Relaxed structures from a DFT study of an O vacancy in amorphous Ga2O3

They can include metastable forms and reference structures, such as a clean host or a free molecule. Learned potentials proposed many of the starting structures, and made any amorphous part.

A periodic cell (Ga72O107), relaxed in r2SCAN:
179
Lattice="12.9577 0 0 0 12.9577 0 0 0 12.9577" pbc="T T T"
O 3.489 0.411 0.083
Ga 9.107 2.094 0.082
O 8.035 7.17 0.206
O 11.72 12.426 0.194
O 1.528 5.269 0.323
O 10.404 9 0.282
Ga 8.036 11.94 0.44
Ga 0.536 12.02 0.638
Ga 3.927 2.046 0.744
O 2.319 2.908 0.724
O 10.566 3.108 0.704
O 0.139 7.781 0.694
O 2.9 8.142 0.666
O 5.041 10.901 0.709
O 8.033 3.431 0.81
O 9.181 0.518 0.906
Ga 9.566 4.743 0.881
O 11.363 5.628 0.885
O 5.803 8.238 0.941
Ga 6.248 3.704 1.016
O 6.171 5.425 1.636
Ga 1.421 8.762 1.557
O 1.114 10.503 1.565
O 9.196 11.12 1.731
Ga 4.296 8.317 1.915
Ga 10.612 12.498 1.87
Ga 1.625 4.26 1.959
Ga 12.349 6.664 2.019
Ga 8.003 7.12 2.041
O 6.91 12.414 1.976
O 5.289 2.359 2.067
Ga 10.35 9.595 2.106
Ga 11.413 2.98 2.316
O 0.759 12.822 2.285
O 9.039 5.612 2.379
O 0.304 3.008 2.487
O 11.631 10.945 2.46
Ga 5.535 11.168 2.521
O 11.342 1.162 2.729
O 8.955 8.542 2.767
O 0.83 5.871 2.86
O 11.642 8.118 2.928
O 4.068 6.865 3.012
O 4.394 9.744 3.068
O 2.963 4.393 3.225
O 4.634 12.665 3.227
Ga 5.846 1.121 3.302
Ga 0.601 1.369 3.29
Ga 5.639 5.956 3.316
Ga 0.412 11.168 3.253
O 1.906 8.415 3.362
Ga 8.151 12.1 3.388
O 7.078 7.055 3.648
O 10.825 3.91 3.701
Ga 2.352 6.497 3.761
O 9.868 12.374 3.89
O 2.351 1.477 4.009
O 6.976 10.796 3.982
O 7.502 0.904 4.083
Ga 9.411 4.915 4.114
O 2.141 11.317 4.141
Ga 2.978 9.665 4.287
Ga 3.402 3.02 4.357
Ga 3.197 12.808 4.378
Ga 10.91 0.743 4.538
O 7.959 3.853 4.578
Ga 8.707 7.993 4.558
Ga 11.755 8.686 4.652
O 12.748 0.591 4.84
O 4.951 2.008 4.79
O 5.283 4.955 4.803
O 12.843 10.18 4.782
O 9.708 6.476 5.075
O 10.043 9.311 5.057
Ga 8.271 2.12 5.25
O 2.636 6.649 5.553
O 9.972 1.705 5.772
Ga 6.923 10.334 5.796
O 2.955 3.817 5.939
Ga 6.583 4.191 5.894
O 7.532 8.502 5.916
O 3.713 9.58 5.952
O 3.982 12.688 6.043
Ga 3.971 5.478 6.122
O 11.947 7.72 6.174
Ga 5.492 1.191 6.446
O 12.792 2.897 6.353
Ga 0.417 10.546 6.536
Ga 0.425 1.076 6.582
O 6.974 2.479 6.551
O 10.232 4.375 6.589
Ga 11.011 6.1 6.577
O 8.511 11.037 6.671
Ga 4.849 11.069 6.669
O 4.865 7.026 6.849
Ga 10.035 9.993 6.75
Ga 6.695 7.245 6.945
O 1.148 12.162 6.902
O 6.521 12.728 6.885
O 7.404 5.497 6.992
O 1.355 9.021 6.961
O 12.813 5.67 7.145
Ga 11.03 2.683 7.239
Ga 3.275 8.186 7.15
O 11.587 10.927 7.222
O 4.993 4.269 7.329
O 2.072 1.521 7.382
Ga 0.485 7.412 7.387
O 11.857 0.9 7.65
Ga 3.293 2.971 7.572
Ga 0.499 4.053 7.644
Ga 2.633 12.761 7.904
O 4.569 1.642 8.025
Ga 9.053 4.747 8.042
Ga 7.895 12.275 7.961
O 2.219 6.99 8.239
O 9.803 8.984 8.261
O 3.983 11.514 8.277
O 2.181 4.208 8.448
O 10.176 6.268 8.352
Ga 11.281 12.337 8.41
O 9.517 2.871 8.458
O 6.96 7.927 8.671
O 9.511 12.895 8.747
Ga 5.98 4.645 8.83
O 4.226 8.797 8.816
O 12.221 3.354 8.857
O 12.568 7.997 8.985
Ga 8.244 9.164 9.228
O 7.523 10.883 9.33
O 7.762 4.773 9.407
O 7.205 0.667 9.535
Ga 2.735 5.712 9.536
Ga 10.738 7.667 9.459
O 4.761 5.919 9.624
O 1.851 12.644 9.625
Ga 5.481 1.487 9.681
Ga 9.258 1.604 9.733
Ga 5.396 7.688 9.674
Ga 3.725 10.352 9.669
O 1.912 9.952 9.784
O 5.497 3.308 10.027
O 11.956 11.808 10.079
Ga 0.981 8.38 10.183
Ga 12.481 2.534 10.447
Ga 0.764 11.259 10.48
O 9.229 8.407 10.611
O 4.31 0.525 10.703
O 11.001 1.399 10.741
Ga 7.603 12.137 10.692
O 2.008 6.997 10.88
O 2.922 4.431 10.965
Ga 2.431 0.587 11.191
O 1.237 2.05 11.159
Ga 8.112 4.308 11.166
O 11.535 7.048 11.208
O 4.699 10.673 11.189
O 8.546 2.458 11.275
Ga 4.764 4.457 11.444
O 5.968 8.081 11.352
O 0.049 9.524 11.392
Ga 10.976 12.615 11.484
O 12.69 4.054 11.563
O 9.217 12.128 11.576
O 9.64 5.012 11.948
O 6.609 5.069 11.877
Ga 11.504 5.373 11.983
O 1.371 12.136 12.011
Ga 1.595 3.72 12.085
O 6.668 12.641 12.181
Ga 4.821 12.273 12.284
Ga 11.927 8.459 12.377
Ga 8.764 8.691 12.368
O 4.376 6.016 12.517
Ga 5.77 9.613 12.489
O 7.6 10.131 12.507
Ga 2.646 6.574 12.594
O 5.045 3.109 12.69
Ga 6.134 6.696 12.767

A periodic cell (Ga72O107), relaxed in HSE06:
179
Lattice="12.9577 0 0 0 12.9577 0 0 0 12.9577" pbc="T T T"
O 3.498 0.418 0.065
Ga 9.103 2.096 0.084
O 8.026 7.187 0.21
O 11.711 12.421 0.201
O 1.545 5.267 0.328
O 10.401 8.996 0.285
Ga 8.035 11.935 0.434
Ga 0.52 12.013 0.65
Ga 3.931 2.047 0.735
O 2.328 2.911 0.722
O 10.554 3.108 0.719
O 0.13 7.778 0.704
O 2.891 8.133 0.665
O 5.038 10.9 0.698
O 8.025 3.435 0.788
O 9.176 0.518 0.898
Ga 9.565 4.739 0.882
O 11.36 5.632 0.886
O 5.786 8.237 0.923
Ga 6.246 3.7 1.026
O 6.162 5.417 1.634
Ga 1.418 8.754 1.556
O 1.091 10.491 1.568
O 9.202 11.123 1.722
Ga 4.29 8.309 1.906
Ga 10.602 12.5 1.873
Ga 1.631 4.254 1.962
Ga 12.35 6.654 2.029
Ga 8.018 7.135 2.041
O 6.912 12.391 1.964
O 5.29 2.346 2.054
Ga 10.35 9.602 2.102
Ga 11.423 2.98 2.318
O 0.744 12.811 2.295
O 9.027 5.613 2.367
O 0.313 2.991 2.478
O 11.623 10.948 2.474
Ga 5.53 11.168 2.51
O 11.332 1.168 2.732
O 8.97 8.545 2.78
O 0.84 5.867 2.857
O 11.648 8.109 2.936
O 4.07 6.857 3.001
O 4.395 9.738 3.054
O 2.959 4.377 3.234
O 4.633 12.663 3.215
Ga 5.833 1.122 3.303
Ga 0.605 1.361 3.293
Ga 5.648 5.963 3.309
Ga 0.408 11.155 3.257
O 1.919 8.409 3.352
Ga 8.139 12.111 3.381
O 7.08 7.069 3.63
O 10.858 3.973 3.664
Ga 2.361 6.49 3.758
O 9.855 12.388 3.878
O 7.501 0.924 4.047
O 2.351 1.464 4.012
O 6.968 10.821 3.996
Ga 9.424 4.931 4.101
O 2.146 11.311 4.129
Ga 2.983 9.662 4.271
Ga 3.394 3.006 4.363
Ga 3.203 12.8 4.375
Ga 10.907 0.742 4.533
O 7.984 3.866 4.575
Ga 8.71 7.997 4.567
Ga 11.755 8.677 4.657
O 12.741 0.613 4.843
O 4.939 1.989 4.782
O 5.31 4.966 4.8
O 12.845 10.171 4.789
O 9.714 6.482 5.071
O 10.053 9.299 5.083
Ga 8.268 2.127 5.226
O 2.662 6.634 5.544
O 9.972 1.725 5.744
Ga 6.924 10.358 5.806
O 2.988 3.809 5.946
Ga 6.611 4.216 5.897
O 7.52 8.515 5.904
O 3.695 9.565 5.943
O 3.988 12.675 6.033
Ga 4 5.474 6.118
O 11.971 7.694 6.16
Ga 5.503 1.193 6.439
O 12.797 2.9 6.377
O 6.975 2.492 6.517
Ga 0.405 10.536 6.545
Ga 0.414 1.078 6.588
O 10.244 4.381 6.595
Ga 11.021 6.097 6.583
Ga 4.813 11.049 6.66
O 8.51 11.033 6.697
O 4.879 7.031 6.848
Ga 10.029 9.994 6.765
O 6.563 12.753 6.85
Ga 6.705 7.255 6.947
O 1.128 12.157 6.904
O 7.443 5.523 6.973
O 1.344 9.022 6.986
Ga 3.28 8.168 7.145
Ga 11.029 2.688 7.229
O 12.812 5.669 7.179
O 11.579 10.927 7.238
O 5.031 4.289 7.323
O 2.068 1.503 7.389
Ga 0.486 7.41 7.404
O 11.838 0.895 7.635
Ga 3.282 2.956 7.571
Ga 0.495 4.054 7.672
Ga 2.596 12.741 7.92
O 4.582 1.663 8.008
Ga 9.053 4.759 8.035
Ga 7.888 12.289 7.971
O 2.226 6.976 8.226
O 9.803 8.98 8.27
O 3.951 11.502 8.27
O 10.178 6.27 8.353
Ga 11.275 12.34 8.419
O 9.533 2.881 8.455
O 2.189 4.199 8.451
O 6.958 7.944 8.67
O 4.218 8.792 8.816
O 9.507 12.911 8.764
O 12.234 3.334 8.876
Ga 5.968 4.634 8.85
O 12.567 7.99 9
Ga 8.246 9.172 9.234
O 7.538 10.891 9.339
O 7.756 4.751 9.395
O 7.175 0.657 9.528
Ga 2.741 5.713 9.533
Ga 10.735 7.664 9.463
O 4.758 5.925 9.619
O 1.829 12.638 9.64
Ga 5.465 1.481 9.675
Ga 9.307 1.623 9.738
Ga 5.397 7.69 9.668
Ga 3.717 10.343 9.67
O 1.909 9.951 9.82
O 5.476 3.302 10.035
O 11.95 11.811 10.087
Ga 0.971 8.383 10.2
Ga 12.494 2.535 10.468
Ga 0.755 11.257 10.501
O 9.23 8.413 10.613
O 4.292 0.519 10.69
Ga 7.604 12.158 10.688
O 11.019 1.396 10.752
O 2.004 6.998 10.876
O 2.92 4.444 10.97
Ga 2.424 0.583 11.201
O 1.245 2.054 11.169
Ga 8.112 4.307 11.163
O 11.527 7.042 11.214
O 4.692 10.669 11.184
O 8.565 2.458 11.267
O 5.966 8.084 11.344
O 0.031 9.518 11.4
Ga 4.762 4.458 11.452
Ga 10.97 12.61 11.492
O 12.691 4.054 11.579
O 9.212 12.135 11.576
O 6.609 5.08 11.855
O 9.639 5.004 11.951
Ga 11.5 5.37 11.989
O 1.354 12.143 12.025
Ga 1.601 3.725 12.091
O 6.662 12.63 12.176
Ga 4.819 12.266 12.274
Ga 11.92 8.446 12.386
Ga 8.763 8.697 12.367
O 4.38 6.021 12.506
Ga 5.771 9.614 12.482
O 7.599 10.128 12.512
Ga 2.65 6.57 12.585
O 5.046 3.12 12.696
Ga 6.136 6.7 12.755

A periodic cell (Ga72O107), relaxed in r2SCAN:
179
Lattice="12.9577 0 0 0 12.9577 0 0 0 12.9577" pbc="T T T"
Ga 9.007 2.019 0.167
O 1.544 5.299 0.309
O 7.998 7.207 0.273
O 10.424 8.819 0.328
O 11.695 12.463 0.255
O 4.775 10.933 0.448
Ga 8.037 11.815 0.517
O 2.885 8.143 0.64
Ga 3.93 2.115 0.684
O 2.308 2.938 0.736
O 10.517 3.02 0.711
O 0.134 7.736 0.672
Ga 0.492 12.023 0.686
O 8.009 3.426 0.866
Ga 6.232 3.842 0.863
Ga 9.56 4.676 0.943
O 5.749 8.341 0.875
O 11.417 5.505 0.96
O 8.982 0.49 1.075
O 9.415 10.985 1.443
Ga 1.391 8.754 1.514
O 6.168 5.509 1.643
O 1.039 10.483 1.596
Ga 1.588 4.284 1.949
Ga 4.278 8.327 1.886
Ga 10.507 12.464 1.9
O 5.264 2.507 1.987
Ga 12.349 6.654 2.023
Ga 8.061 7.13 2.104
Ga 10.434 9.564 2.117
O 6.947 11.758 2.146
Ga 5.168 11.318 2.167
Ga 11.39 2.952 2.304
O 0.842 12.837 2.285
O 9.088 5.613 2.42
O 0.275 3.029 2.486
O 11.621 10.986 2.628
O 11.391 1.125 2.728
O 9.015 8.56 2.834
O 0.824 5.881 2.871
O 11.706 8.128 2.945
O 4.537 12.881 2.945
O 4.114 6.927 3.046
O 4.374 9.84 2.985
O 2.928 4.462 3.223
Ga 0.496 1.357 3.272
Ga 5.698 1.368 3.32
O 1.925 8.402 3.301
Ga 0.399 11.216 3.309
Ga 5.681 5.99 3.353
O 10.721 3.745 3.733
Ga 2.384 6.475 3.735
O 7.123 7.071 3.697
O 9.688 12.463 3.734
Ga 7.898 12.025 3.75
O 7.341 0.938 3.985
O 2.233 1.527 4.057
O 2.179 11.389 4.074
Ga 9.409 4.871 4.157
Ga 2.917 9.706 4.172
Ga 3.185 12.906 4.243
Ga 3.252 3.088 4.391
Ga 10.849 0.68 4.507
O 7.922 3.834 4.565
Ga 8.849 7.979 4.613
Ga 11.884 8.659 4.684
O 12.692 0.457 4.815
O 4.798 2.065 4.797
O 5.274 4.962 4.812
O 0.07 10.107 4.84
O 9.775 6.426 5.097
O 10.208 9.315 5.122
Ga 8.24 2.088 5.183
O 2.651 6.687 5.53
Ga 7.436 10.732 5.709
O 4.236 12.624 5.742
O 9.906 1.614 5.757
Ga 6.553 4.138 5.893
O 7.776 8.72 5.864
O 3.581 9.591 5.856
O 2.831 3.892 5.955
Ga 3.983 5.513 6.128
O 12.022 7.64 6.182
O 12.773 2.817 6.297
Ga 5.532 1.047 6.393
O 6.901 2.373 6.448
Ga 0.405 1.013 6.519
O 10.237 4.302 6.578
Ga 11.049 6.009 6.593
Ga 0.492 10.498 6.621
Ga 4.499 11.033 6.616
O 4.869 7.165 6.758
O 6.024 10.108 6.804
O 6.714 12.631 6.772
Ga 6.329 8.249 6.863
Ga 10.189 9.891 6.857
O 8.851 11.15 6.892
O 1.217 12.145 6.873
O 12.843 5.564 7.136
Ga 3.188 8.13 7.074
O 1.382 8.956 7.095
Ga 11.016 2.626 7.221
O 7.36 5.13 7.21
O 2.067 1.525 7.333
O 4.872 4.298 7.337
Ga 0.498 7.301 7.428
O 11.722 10.838 7.366
Ga 3.348 2.99 7.533
O 11.84 0.82 7.597
Ga 0.539 3.94 7.602
O 4.579 1.574 7.934
Ga 9.044 4.69 8.073
Ga 7.935 12.309 8.096
Ga 2.47 12.846 8.082
O 2.26 6.835 8.161
O 3.804 11.569 8.229
O 9.857 8.901 8.345
O 10.235 6.183 8.352
O 9.527 2.836 8.48
O 2.165 4.084 8.509
Ga 11.273 12.305 8.458
O 6.937 8.029 8.626
Ga 6.154 4.722 8.695
O 12.25 3.254 8.818
O 4.173 8.764 8.762
O 9.551 12.944 8.894
O 12.597 7.905 9.012
Ga 8.277 9.154 9.288
O 7.628 10.889 9.424
O 7.112 0.58 9.534
Ga 2.754 5.642 9.501
Ga 10.745 7.568 9.483
Ga 5.473 1.521 9.604
O 7.881 4.874 9.562
O 4.828 5.891 9.603
Ga 5.396 7.674 9.632
Ga 3.708 10.326 9.597
O 1.691 12.702 9.722
Ga 9.402 1.644 9.833
O 1.903 9.974 9.829
O 5.587 3.347 9.9
O 11.921 11.781 10.148
Ga 0.99 8.371 10.189
Ga 12.532 2.545 10.45
O 4.248 0.548 10.59
Ga 0.716 11.228 10.569
O 9.222 8.344 10.665
O 11.079 1.418 10.807
O 2.055 7.002 10.834
Ga 7.598 12.154 10.777
O 2.952 4.445 10.963
O 4.83 10.723 10.972
O 1.256 2.082 11.196
Ga 8.153 4.295 11.24
O 11.55 6.976 11.21
Ga 2.383 0.607 11.272
O 8.554 2.423 11.33
Ga 4.826 4.491 11.319
O 5.958 8.063 11.315
O 0.038 9.49 11.403
O 12.716 4.072 11.546
Ga 10.974 12.626 11.537
O 9.203 12.242 11.659
O 6.638 5.021 12.007
O 9.653 5.014 12.043
Ga 11.508 5.331 12.042
Ga 1.618 3.755 12.087
O 1.361 12.107 12.077
Ga 4.801 12.344 12.081
O 6.646 12.642 12.279
Ga 11.918 8.394 12.356
Ga 8.765 8.689 12.41
Ga 5.735 9.634 12.366
O 4.406 6.019 12.482
O 7.569 10.128 12.455
O 5.036 3.117 12.572
Ga 2.678 6.575 12.551
Ga 6.131 6.734 12.803
O 3.493 0.481 12.954

A periodic cell (Ga72O107), relaxed in HSE06:
179
Lattice="12.9577 0 0 0 12.9577 0 0 0 12.9577" pbc="T T T"
Ga 9.013 2.025 0.176
O 1.564 5.296 0.312
O 7.991 7.221 0.276
O 10.421 8.829 0.322
O 11.69 12.457 0.262
O 4.784 10.931 0.44
Ga 8.04 11.809 0.511
O 2.879 8.132 0.64
Ga 3.936 2.112 0.669
O 2.321 2.94 0.728
O 10.508 3.026 0.745
O 0.125 7.737 0.685
Ga 0.481 12.014 0.696
O 8.005 3.432 0.846
Ga 6.229 3.839 0.86
Ga 9.563 4.68 0.946
O 5.734 8.335 0.858
O 11.409 5.524 0.956
O 8.989 0.486 1.062
O 9.413 10.987 1.448
Ga 1.392 8.746 1.514
O 6.148 5.498 1.635
O 1.033 10.472 1.596
Ga 1.601 4.275 1.947
Ga 4.276 8.314 1.878
Ga 10.505 12.463 1.903
O 5.275 2.48 1.964
Ga 12.352 6.645 2.034
Ga 8.068 7.146 2.102
Ga 10.433 9.564 2.112
O 6.951 11.75 2.14
Ga 5.177 11.304 2.158
Ga 11.407 2.962 2.321
O 0.819 12.82 2.299
O 9.066 5.615 2.411
O 0.293 3.009 2.475
O 11.62 10.976 2.624
O 11.384 1.139 2.741
O 9.028 8.559 2.845
O 0.837 5.874 2.863
O 4.546 12.858 2.947
O 4.111 6.918 3.038
O 11.705 8.116 2.954
O 4.376 9.829 2.971
O 2.931 4.445 3.224
Ga 0.502 1.348 3.277
Ga 5.699 1.351 3.305
Ga 5.684 5.993 3.342
O 1.933 8.397 3.296
Ga 0.399 11.193 3.305
O 10.796 3.859 3.708
Ga 2.388 6.465 3.735
O 7.111 7.087 3.674
Ga 7.905 12.03 3.737
O 9.698 12.458 3.734
O 7.352 0.945 3.956
O 2.242 1.51 4.046
Ga 9.42 4.893 4.145
O 2.182 11.377 4.069
Ga 2.926 9.699 4.16
Ga 3.193 12.893 4.237
Ga 3.254 3.068 4.385
Ga 10.855 0.671 4.51
O 7.955 3.839 4.565
Ga 8.84 7.989 4.624
Ga 11.877 8.653 4.687
O 12.693 0.485 4.827
O 4.796 2.041 4.776
O 5.304 4.971 4.811
O 0.056 10.108 4.844
O 9.751 6.433 5.112
O 10.209 9.301 5.149
Ga 8.237 2.085 5.165
O 2.665 6.668 5.526
O 9.911 1.638 5.727
Ga 7.424 10.764 5.717
O 4.235 12.616 5.74
O 7.745 8.743 5.842
O 2.86 3.877 5.945
Ga 6.581 4.148 5.884
O 3.566 9.583 5.851
Ga 4.005 5.506 6.12
O 12.042 7.607 6.159
O 12.775 2.827 6.33
Ga 5.531 1.046 6.384
O 6.894 2.376 6.412
Ga 0.399 1.023 6.534
O 10.245 4.308 6.596
Ga 11.048 6.009 6.603
Ga 0.476 10.496 6.623
Ga 4.464 11.026 6.615
O 4.868 7.178 6.75
O 6.005 10.134 6.793
O 6.736 12.653 6.761
Ga 6.313 8.28 6.861
Ga 10.177 9.905 6.867
O 8.843 11.16 6.901
O 1.193 12.143 6.883
Ga 3.18 8.118 7.068
O 1.37 8.958 7.096
Ga 11.018 2.632 7.22
O 7.367 5.11 7.223
O 12.829 5.568 7.186
O 2.065 1.515 7.348
O 4.874 4.307 7.339
Ga 0.489 7.304 7.441
O 11.711 10.844 7.376
Ga 3.349 2.99 7.528
O 11.823 0.819 7.592
Ga 0.53 3.947 7.639
O 4.588 1.588 7.92
Ga 9.049 4.69 8.082
Ga 7.93 12.322 8.104
Ga 2.439 12.833 8.094
O 2.253 6.843 8.164
O 3.773 11.561 8.227
O 9.851 8.905 8.347
O 10.224 6.193 8.354
O 9.545 2.838 8.484
O 2.175 4.093 8.498
Ga 11.269 12.311 8.469
O 6.928 8.056 8.619
Ga 6.153 4.712 8.696
O 12.261 3.235 8.846
O 4.167 8.762 8.76
O 9.549 12.954 8.911
O 12.59 7.914 9.021
Ga 8.275 9.162 9.288
O 7.638 10.898 9.428
O 7.089 0.571 9.529
Ga 2.762 5.648 9.494
Ga 10.738 7.573 9.484
Ga 5.46 1.519 9.597
O 7.881 4.848 9.566
O 4.832 5.896 9.594
Ga 5.397 7.677 9.626
Ga 3.698 10.319 9.597
O 1.683 12.694 9.739
Ga 9.441 1.658 9.842
O 5.576 3.344 9.898
O 1.898 9.972 9.852
Ga 0.983 8.372 10.197
O 11.92 11.784 10.155
Ga 12.542 2.543 10.477
O 4.241 0.546 10.585
Ga 0.712 11.224 10.587
O 9.22 8.352 10.661
O 11.094 1.411 10.824
O 2.049 7.004 10.832
Ga 7.606 12.17 10.772
O 2.951 4.456 10.957
O 4.815 10.717 10.972
O 1.268 2.086 11.202
Ga 8.154 4.29 11.249
O 11.541 6.975 11.213
Ga 2.381 0.604 11.28
O 8.576 2.42 11.332
Ga 4.825 4.494 11.314
O 5.96 8.065 11.306
O 0.029 9.483 11.409
Ga 10.972 12.618 11.546
O 12.717 4.069 11.567
O 9.204 12.232 11.66
O 6.639 5.023 11.999
O 9.658 5.002 12.048
Ga 11.507 5.333 12.046
Ga 1.627 3.761 12.088
O 1.346 12.114 12.089
Ga 4.805 12.337 12.07
O 6.646 12.63 12.272
Ga 11.915 8.385 12.363
Ga 8.764 8.691 12.405
Ga 5.739 9.632 12.358
O 4.41 6.025 12.46
Ga 2.683 6.572 12.54
O 7.57 10.121 12.46
O 5.033 3.129 12.571
Ga 6.132 6.734 12.791
O 3.504 0.48 12.94
